Relaxed structures: I4/mmm In(110) on Pnma NiSi(001)

3 cells of In(110) on 2 of NiSi(001), with [1-11] along [010]; the film is strained by +2.6% and +0.1% in the plane and −2.3% along its normal. The learned potential PET-MAD placed the film on the substrate, for up to three pairs of terminations. DFT then relaxed up to 6 Å on each side of the interface, with the rest of the substrate held and the rest of the film rigid, and the same atoms of each slab alone.

The interface (In15Ni20Si20), relaxed in r2SCAN+rVV10:
55
Lattice="3.3285 0 0 0 10.218 0 0 0 38.4" pbc="T T F"
Si 2.498 0.936 7.413
Si 2.498 6.045 7.413
Ni 0.832 2.421 7.83
Ni 0.832 7.53 7.83
Ni 0.833 5.022 8.492
Ni 0.833 10.131 8.492
Si 2.496 3.463 8.967
Si 2.496 8.572 8.967
Si 0.832 1.612 9.985
Si 0.832 6.721 9.985
Ni 2.496 0.024 10.54
Ni 2.496 5.133 10.54
Ni 2.496 2.599 11.2
Ni 2.496 7.708 11.2
Si 0.833 4.193 11.797
Si 0.833 9.302 11.797
Si 2.496 0.914 12.712
Si 2.496 6.023 12.712
Ni 0.832 2.513 13.3
Ni 0.832 7.622 13.3
Ni 0.832 5.068 13.983
Ni 0.832 10.177 13.983
Si 2.496 3.469 14.571
Si 2.496 8.578 14.571
Si 0.832 1.647 15.499
Si 0.832 6.744 15.508
Ni 2.496 0.037 16.085
Ni 2.497 5.145 16.129
Ni 2.496 2.599 16.74
Ni 2.497 7.681 16.76
Si 0.832 9.287 17.346
Si 0.832 4.189 17.398
Si 2.496 0.93 18.263
Si 2.496 6.017 18.362
Ni 0.832 2.497 18.837
Ni 0.832 7.612 18.832
Ni 0.832 10.155 19.51
Ni 0.832 5.007 19.616
Si 2.496 8.639 20.039
Si 2.496 3.478 20.116
In 2.496 0.973 21.383
In 0.827 7.057 21.566
In 0.853 4.183 22.363
In 0.933 9.308 23.739
In 2.557 2.154 24.14
In 2.511 6.058 24.274
In 0.863 0.792 26.478
In 0.863 4.199 26.478
In 0.863 7.604 26.478
In 2.527 2.488 28.759
In 2.527 5.894 28.759
In 2.527 9.3 28.759
In 0.863 0.789 31.061
In 0.863 4.195 31.061
In 0.863 7.601 31.061

The strained slab of I4/mmm In(110) alone (In15), relaxed in r2SCAN+rVV10:
15
Lattice="3.3285 0 0 0 10.218 0 0 0 22.4" pbc="T T F"
In 0.838 0.776 6.405
In 0.838 4.183 6.405
In 0.838 7.588 6.405
In 2.503 2.48 8.821
In 2.503 5.886 8.821
In 2.503 9.292 8.821
In 0.839 0.777 11.2
In 0.839 4.183 11.2
In 0.839 7.589 11.2
In 2.504 2.472 13.48
In 2.504 5.878 13.48
In 2.504 9.284 13.48
In 0.84 0.774 15.783
In 0.84 4.18 15.783
In 0.84 7.586 15.783
